Relaxed surfaces of Ca3La4Si4S5 (R-3m)

Miller indices refer to the conventional cell with roughly a = 4.1 Å, c = 76.2 Å. A slab's termination, or an adsorbate's site, needn't be the most stable one. Unless it was free, the lattice is the bulk crystal's, which may come from another functional.

A (1 0 -1 16) slab (12 Ca, 16 La, 20 S and 16 Si atoms), relaxed in r2SCAN:
64
Lattice="4.0959 0 0 0 31.9114 0 0 0 25.116" pbc="T T F"
Si 0 26.759 7.779
Si 2.048 4.811 7.913
S 2.048 0.433 8.159
La 0 2.585 8.219
S 0 22.385 8.196
La 2.048 24.568 8.16
S 0 10.374 8.339
S 0 14.388 8.344
S 0 18.388 8.297
Ca 2.048 12.371 8.449
Ca 2.048 16.371 8.428
Ca 2.048 20.367 8.362
Si 2.048 27.779 8.396
La 0 30.117 8.445
Si 0 5.833 8.506
La 2.048 8.161 8.584
Si 2.048 29.003 10.564
Si 0 6.995 10.706
La 0 26.729 10.934
S 2.048 24.474 11.04
S 0 2.493 11.058
La 2.048 4.706 11.063
Ca 0 18.437 11.141
S 2.048 20.459 11.129
Ca 0 22.47 11.067
La 2.048 0.255 11.229
S 2.048 12.43 11.208
Ca 0 14.408 11.191
S 2.048 16.432 11.211
La 0 10.171 11.374
Si 0 29.818 11.482
Si 2.048 7.818 11.614
Si 0 31.137 13.502
Si 2.048 9.137 13.634
La 2.048 28.785 13.742
La 0 6.789 13.887
S 0 22.523 13.905
Ca 2.048 24.547 13.925
S 0 26.526 13.908
Ca 2.048 16.485 14.049
S 0 18.496 13.987
Ca 2.048 20.519 13.975
La 0 2.338 14.053
S 2.048 4.551 14.058
S 0 14.481 14.076
La 2.048 12.226 14.182
Si 2.048 0.049 14.41
Si 0 9.953 14.552
La 0 30.794 16.532
Si 2.048 1.211 16.61
La 2.048 8.838 16.671
Si 0 11.176 16.72
Ca 0 22.584 16.688
Ca 0 26.584 16.667
Ca 0 18.589 16.754
S 2.048 20.568 16.819
S 2.048 24.568 16.772
S 2.048 28.581 16.777
La 2.048 4.459 16.897
S 2.048 16.57 16.92
S 0 6.611 16.957
La 0 14.387 16.956
Si 0 2.232 17.203
Si 2.048 12.196 17.337

A (1 0 -1 10) slab (12 Ca, 16 La, 20 S and 16 Si atoms), relaxed in r2SCAN:
64
Lattice="4.0959 0 0 0 28.2885 0 0 0 28.6967" pbc="T T F"
Si 0 3.884 7.942
La 2.048 6.131 8.249
S 0 8.335 8.494
Si 0 23.841 8.932
Ca 2.048 10.266 8.999
La 2.048 26.097 9.181
S 0 12.206 9.294
S 0 28.274 9.418
La 2.048 2.204 9.644
Ca 2.048 14.131 9.741
S 0 16.087 9.972
Si 0 4.509 10.137
Ca 2.048 18.022 10.374
S 0 19.979 10.585
La 2.048 22.192 10.687
Si 2.048 5.233 11.127
Si 0 24.51 11.109
La 0 7.573 11.431
S 2.048 9.768 11.726
Ca 0 11.711 12.114
Si 2.048 25.274 12.08
La 0 27.639 12.354
S 2.048 13.647 12.492
S 2.048 1.544 12.633
Ca 0 15.631 12.781
La 0 3.677 13.113
S 2.048 17.6 13.122
Si 2.048 6.018 13.362
Ca 0 19.594 13.383
S 2.048 21.572 13.72
La 0 23.739 14.08
Si 2.048 26.093 14.298
Si 0 6.643 14.399
La 2.048 8.998 14.616
S 0 11.165 14.977
Ca 2.048 13.143 15.314
Si 0 26.718 15.334
La 2.048 0.771 15.583
S 0 15.136 15.575
Ca 2.048 17.105 15.916
S 0 2.904 16.064
S 0 19.089 16.204
La 2.048 5.098 16.342
Si 0 7.462 16.617
Ca 2.048 21.026 16.582
S 0 22.969 16.97
La 2.048 25.164 17.266
Si 2.048 8.227 17.588
Si 0 27.504 17.569
La 0 10.545 18.01
S 2.048 12.758 18.112
Ca 0 14.715 18.322
Si 2.048 28.227 18.56
S 2.048 16.65 18.725
Ca 0 18.605 18.955
La 0 2.244 19.052
S 2.048 4.462 19.279
S 2.048 20.53 19.403
La 0 6.639 19.516
Ca 0 22.471 19.698
Si 2.048 8.895 19.765
S 2.048 24.402 20.203
La 0 26.605 20.448
Si 2.048 0.563 20.755

A (10-14) slab (9 Ca, 12 La, 15 S and 12 Si atoms), relaxed in r2SCAN:
48
Lattice="4.0959 0 0 0 26.1305 0 0 0 29.476" pbc="T T F"
La 0 4.527 8.213
S 2.048 6.53 8.772
Si 2.048 2.551 9.294
Ca 0 8.245 9.808
Si 0 2.75 10.547
S 2.048 10.039 10.501
La 2.048 22.967 10.636
S 0 24.907 11.24
Ca 0 11.795 11.406
La 2.048 5.026 11.479
Si 0 20.97 11.731
La 2.048 0.821 12.039
S 2.048 13.609 12.124
S 0 7.045 12.308
Si 0 3.053 12.949
Ca 0 15.362 13.009
Si 2.048 21.203 12.976
Ca 2.048 8.83 13.123
S 2.048 17.153 13.772
S 0 10.632 13.924
La 0 23.475 13.922
Si 2.048 3.386 14.11
La 0 19.217 14.442
Ca 2.048 12.423 14.738
S 2.048 25.488 14.738
La 0 5.629 15.034
Si 2.048 21.46 15.366
La 0 1.371 15.554
S 0 14.214 15.552
S 2.048 7.693 15.704
Ca 2.048 16.016 16.353
Si 2.048 3.643 16.5
Ca 0 9.485 16.467
Si 0 21.794 16.527
S 0 17.802 17.168
S 2.048 11.238 17.352
La 2.048 24.025 17.437
Si 0 3.876 17.745
La 2.048 19.821 17.997
Ca 0 13.052 18.07
S 0 26.07 18.236
La 2.048 1.88 18.84
Si 0 22.096 18.929
S 2.048 14.808 18.975
Ca 0 16.601 19.668
Si 2.048 22.295 20.182
S 2.048 18.317 20.704
La 0 20.32 21.263

A (10-17) slab (12 Ca, 16 La, 20 S and 16 Si atoms), relaxed in r2SCAN with the first 39 atoms held:
64
Lattice="4.0959 0 0 -2.048 26.9989 0 0 0 32.2162" pbc="T T F"
S 2.048 14.319 12.139
Ca 2.048 5.877 12.373
La 0 24.794 12.492
La 0 16.483 12.684
Si 0 0.105 12.99
S 0 7.785 13.001
Si 2.048 18.79 13.183
Ca 2.048 9.693 13.628
Si 2.048 0.597 14.074
S 0 11.602 14.256
Si 0 19.282 14.267
La 0 2.904 14.573
La 2.048 21.591 14.765
Ca 2.048 13.51 14.884
S 2.048 5.068 15.118
S 0 23.737 15.317
S 0 15.406 15.515
Ca 0 6.964 15.75
La 2.048 25.882 15.868
La 2.048 17.57 16.06
Si 2.048 1.193 16.366
S 2.048 8.872 16.377
Si 0 19.877 16.56
Ca 0 10.781 17.005
Si 0 1.684 17.45
S 2.048 12.69 17.632
Si 2.048 20.369 17.643
La 2.048 3.992 17.949
La 0 22.679 18.142
Ca 0 14.597 18.26
S 0 6.156 18.494
S 2.048 24.824 18.693
S 2.048 16.494 18.892
Ca 2.048 8.052 19.126
La 0 26.969 19.244
La 0 18.658 19.437
Si 0 2.28 19.743
S 0 9.959 19.754
Si 2.048 20.965 19.936
La 0 0.959 8.124
S 2.048 3.041 8.38
Ca 0 4.892 9.157
Si 0 26.129 9.453
S 2.048 6.789 9.654
Ca 0 8.646 10.382
Si 2.048 26.466 10.663
S 2.048 10.57 10.9
La 2.048 1.868 11.246
Ca 0 12.4 11.621
La 0 20.587 11.631
S 0 4.015 11.776
S 2.048 22.619 11.95
Ca 2.048 11.858 20.277
Si 2.048 2.763 20.93
S 0 13.732 20.978
Si 0 21.454 21.044
Ca 2.048 15.633 21.52
La 2.048 23.803 21.607
S 0 25.957 22.097
S 0 17.498 22.251
La 0 0.976 22.373
La 2.048 19.639 22.698
Si 0 22.055 23.346
Si 2.048 22.149 24.534
